Relaxed structures from a DFT study of interstitial Cl in amorphous In-Ga-Zn oxide (In:Ga:Zn = 5:1:6)

They can include metastable forms and reference structures, such as a clean host or a free molecule. Learned potentials proposed many of the starting structures, and made any amorphous part.

A periodic cell (ClGa6In30O90Zn36, charge -1), relaxed in r2SCAN:
163
Lattice="12.7649 0 0 0 12.7649 0 0 0 12.7649" pbc="T T T"
O 3.427 0.899 0.011
Zn 3.228 6.63 0.15
O 3.04 4.428 0.252
Zn 7.164 8.289 0.301
O 7.302 10.336 0.395
O 8.542 6.905 0.508
Zn 10.265 7.829 0.494
O 9.272 12.55 0.535
Ga 1.873 12.748 0.463
O 5.662 2.984 0.57
Zn 5.876 4.902 0.552
O 5.162 6.687 0.682
Zn 3.695 2.688 0.776
O 12.629 4.936 0.84
Zn 8.907 2.403 0.873
O 9.536 4.334 0.977
O 10.912 2.019 1.094
Ga 11.29 3.823 1.438
O 10.081 9.533 1.628
Zn 1.734 4.576 1.731
O 2.094 6.623 1.725
O 4.089 9.646 1.746
O 5.457 12.573 1.713
Cl 1.168 2.225 1.772
In 0.096 7.084 1.838
O 0.548 9.253 1.88
O 11.87 12.283 1.929
In 5.966 10.528 2.117
O 2.221 12.162 2.181
O 7.884 1.618 2.274
Zn 6.046 2.317 2.33
O 10.819 6.73 2.285
O 6.791 8.521 2.295
In 8.863 5.83 2.359
Ga 5.755 7.013 2.407
Zn 8.585 12.565 2.449
O 6.792 5.431 2.479
O 3.989 2.395 2.769
In 11.822 10.456 2.845
Zn 8.645 9.189 2.989
In 2.509 10.193 3.014
In 3.851 0.302 3.072
In 11.623 1.228 3.115
O 11.577 3.387 3.231
O 7.728 10.98 3.325
Zn 2.827 6.675 3.536
O 2.143 4.801 3.76
O 8.908 4.242 3.925
O 4.758 6.828 3.88
O 8.75 7.464 4.03
O 9.676 0.64 4.081
Zn 8.395 2.236 4.131
O 6.45 2.913 4.141
O 0.273 7.2 4.075
O 4.185 11.17 4.101
O 0.758 10.555 4.237
Zn 6.991 4.773 4.345
In 10.889 7.406 4.304
O 2.701 8.511 4.386
O 10.834 9.53 4.384
Ga 10.557 3.953 4.647
O 0.222 1.004 4.662
In 2.973 3.052 4.698
O 3.808 1.076 5.075
Zn 0.657 5.268 5.081
O 11.4 5.476 5.113
Zn 0.886 8.752 5.081
Zn 7.321 11.032 5.253
In 4.531 8.328 5.36
Zn 0.579 12.068 5.43
In 5.801 1.795 5.764
O 6.508 9.053 5.83
Zn 9.873 12.616 5.849
O 10.64 2.665 5.921
O 1.285 3.462 5.952
O 7.153 5.774 6.01
O 6.233 12.489 5.951
Zn 12.55 2.139 6.108
In 8.15 7.682 6.135
In 4.16 11.935 6.103
O 8.928 10.843 6.331
O 4.466 3.381 6.36
O 10.274 7.81 6.443
O 11.622 11.877 6.414
O 7.688 2.535 6.458
O 4.061 6.642 6.521
In 10.947 9.856 6.505
Zn 5.295 5.187 6.569
O 2.046 11.897 6.74
O 0.331 9.098 6.944
O 4.083 9.862 6.926
Zn 11.211 6.126 6.956
O 0.366 5.78 7.202
Zn 7.9 4.386 7.39
O 9.729 5.168 7.634
Zn 10.509 3.3 7.77
In 5.943 9.393 7.942
In 2.124 9.988 7.852
O 9.516 0.118 7.968
O 4.191 0.479 7.971
O 12.261 2.586 8.106
In 1.123 3.93 8.057
Zn 0.366 7.464 8.14
In 8.073 1.531 8.23
O 8.027 8.839 8.231
O 6.103 4.549 8.288
Ga 2.292 0.161 8.362
Zn 11.442 12.302 8.36
In 4.281 2.754 8.5
In 3.634 6.589 8.529
O 10.705 10.363 8.634
In 8.617 10.969 8.551
O 2.973 4.619 8.663
O 2.16 8.039 8.738
O 2.138 1.967 8.776
O 9.062 3.117 9.032
O 5.375 7.71 8.959
O 6.447 11.117 8.966
O 6.268 1.77 9.129
O 0.361 12.657 9.149
Zn 10.072 5.86 9.422
O 2.648 11.336 9.35
Zn 5.471 12.73 9.402
O 11.666 7.118 9.456
In 6.352 5.742 9.937
In 0.226 1.797 10.134
O 8.338 6.341 10.096
Zn 8.198 8.247 10.104
In 11.259 9.09 10.174
O 0.738 3.848 10.412
O 0.495 9.523 10.531
O 4.346 3.032 10.569
O 4.352 6.031 10.586
Zn 1.166 11.514 10.622
Zn 1.751 8.053 10.675
O 8.46 11.38 10.711
Zn 9.917 2.915 10.768
O 11.069 1.405 10.863
In 2.819 4.444 10.9
Zn 4.855 7.971 10.95
O 10.543 4.828 11.065
O 6.622 8.579 11.222
Zn 6.604 10.608 11.215
In 6.298 2.65 11.267
O 1.626 6.247 11.294
O 6.186 0.511 11.438
O 9.627 8.755 11.379
In 12.473 5.548 11.499
Zn 8.182 0.285 11.683
O 6.941 4.68 11.655
O 8.367 2.207 11.769
O 3.242 8.344 11.849
O 4.805 11.082 11.781
O 0.643 0.502 11.939
Zn 8.786 5.39 11.988
O 11.386 10.943 11.993
O 1.832 10.99 12.467
O 12.119 7.643 12.595
In 9.352 10.547 12.602
In 11.365 0.285 12.662
In 0.159 9.711 12.674
Zn 3.528 10.016 12.713
Ga 4.968 12.674 12.668

A periodic cell (ClGa6In30O90Zn36, charge -1), relaxed in HSE06:
163
Lattice="12.7649 0 0 0 12.7649 0 0 0 12.7649" pbc="T T T"
O 3.016 4.416 0.243
Zn 3.217 6.61 0.162
Zn 7.198 8.291 0.292
O 7.343 10.339 0.388
Ga 1.884 12.726 0.445
O 8.569 6.906 0.503
Zn 10.287 7.835 0.488
O 9.279 12.549 0.525
O 5.649 2.981 0.563
Zn 5.89 4.897 0.554
O 5.141 6.662 0.701
Zn 3.684 2.681 0.779
Zn 8.916 2.397 0.862
O 12.627 4.907 0.878
O 9.548 4.33 0.985
O 10.912 2.011 1.128
Ga 11.286 3.806 1.476
O 10.085 9.537 1.611
O 2.078 6.602 1.735
O 5.443 12.578 1.718
Cl 1.171 2.218 1.802
Zn 1.738 4.559 1.76
In 0.097 7.094 1.85
O 4.094 9.682 1.761
O 0.524 9.249 1.862
O 11.832 12.288 1.967
In 5.982 10.538 2.06
O 2.233 12.162 2.162
O 7.879 1.612 2.255
Zn 6.037 2.295 2.321
In 8.879 5.836 2.347
O 10.827 6.725 2.293
O 6.779 8.526 2.261
Ga 5.758 7.017 2.403
Zn 8.595 12.565 2.439
O 6.815 5.451 2.472
O 3.987 2.39 2.772
In 11.834 10.453 2.836
Zn 8.63 9.194 2.945
In 2.534 10.218 3.037
In 3.833 0.313 3.078
In 11.617 1.226 3.146
O 11.575 3.378 3.259
O 7.708 10.98 3.309
Zn 2.834 6.68 3.534
O 2.163 4.802 3.794
O 8.927 4.247 3.915
O 4.765 6.85 3.878
O 8.754 7.481 4.001
O 9.666 0.651 4.085
Zn 8.402 2.247 4.086
O 6.46 2.907 4.133
O 0.268 7.201 4.071
O 4.137 11.219 4.128
O 0.772 10.567 4.211
Zn 7.011 4.768 4.326
In 10.886 7.409 4.297
O 2.711 8.522 4.387
O 10.886 9.521 4.383
O 0.202 0.991 4.68
In 2.986 3.061 4.719
Ga 10.563 3.972 4.667
O 3.814 1.105 5.077
Zn 0.661 5.279 5.111
O 11.39 5.498 5.129
Zn 0.878 8.768 5.051
Zn 7.301 11.046 5.24
In 4.521 8.315 5.377
Zn 0.571 12.054 5.437
In 5.811 1.808 5.756
O 6.493 9.038 5.838
O 10.654 2.681 5.929
O 6.212 12.506 5.938
Zn 9.861 12.616 5.853
O 1.305 3.452 5.966
O 7.157 5.786 5.983
Zn 12.561 2.157 6.11
In 8.133 7.688 6.085
In 4.148 11.962 6.111
O 8.912 10.849 6.316
O 4.482 3.374 6.386
O 10.234 7.829 6.411
O 11.606 11.862 6.411
O 7.675 2.551 6.473
O 4.075 6.643 6.544
In 10.922 9.858 6.492
Zn 5.311 5.189 6.593
O 2.046 11.903 6.748
O 0.355 9.116 6.925
O 4.089 9.872 6.921
Zn 11.196 6.17 6.977
O 0.374 5.766 7.192
Zn 7.914 4.409 7.372
O 9.739 5.16 7.642
Zn 10.528 3.309 7.775
In 2.141 9.983 7.836
In 5.941 9.388 7.943
O 9.48 0.117 7.974
O 4.179 0.47 7.985
O 12.282 2.606 8.127
In 1.134 3.929 8.059
Zn 0.407 7.468 8.088
In 8.074 1.56 8.231
O 8.016 8.859 8.239
O 6.145 4.585 8.293
Ga 2.278 0.149 8.373
Zn 11.428 12.287 8.352
In 4.259 2.723 8.501
In 3.64 6.587 8.543
In 8.601 10.971 8.541
O 10.685 10.366 8.613
O 2.97 4.62 8.669
O 2.173 8.041 8.74
O 2.141 1.954 8.781
O 6.442 11.113 8.949
O 9.094 3.1 9.041
O 5.356 7.731 8.972
O 6.272 1.77 9.127
O 0.339 12.666 9.157
O 11.598 7.164 9.274
O 2.606 11.318 9.347
Zn 10.064 5.854 9.433
Zn 5.488 12.732 9.389
In 6.358 5.733 9.951
In 0.229 1.79 10.146
O 8.333 6.346 10.116
Zn 8.19 8.252 10.106
In 11.247 9.054 10.101
O 0.764 3.81 10.451
O 0.452 9.492 10.54
O 4.36 3.043 10.55
O 4.363 6.024 10.578
Zn 1.124 11.495 10.619
Zn 1.739 8.037 10.674
O 8.452 11.377 10.701
Zn 9.919 2.906 10.777
O 11.096 1.427 10.912
In 2.832 4.437 10.897
Zn 4.847 7.967 10.955
O 10.573 4.839 11.07
O 6.617 8.576 11.232
Zn 6.608 10.603 11.224
In 6.291 2.642 11.271
O 1.605 6.221 11.262
O 6.176 0.509 11.44
O 9.657 8.773 11.356
In 12.51 5.449 11.57
Zn 8.172 0.278 11.691
O 6.946 4.667 11.654
O 8.356 2.204 11.765
O 4.821 11.063 11.833
O 3.227 8.322 11.857
O 0.646 0.5 11.953
Zn 8.793 5.39 11.987
O 11.404 10.978 12.026
O 1.808 10.968 12.457
O 12.135 7.611 12.602
In 9.381 10.559 12.576
In 11.381 0.295 12.694
In 0.13 9.693 12.664
Zn 3.504 9.999 12.719
Ga 4.963 12.675 12.673
O 3.423 0.894 12.76
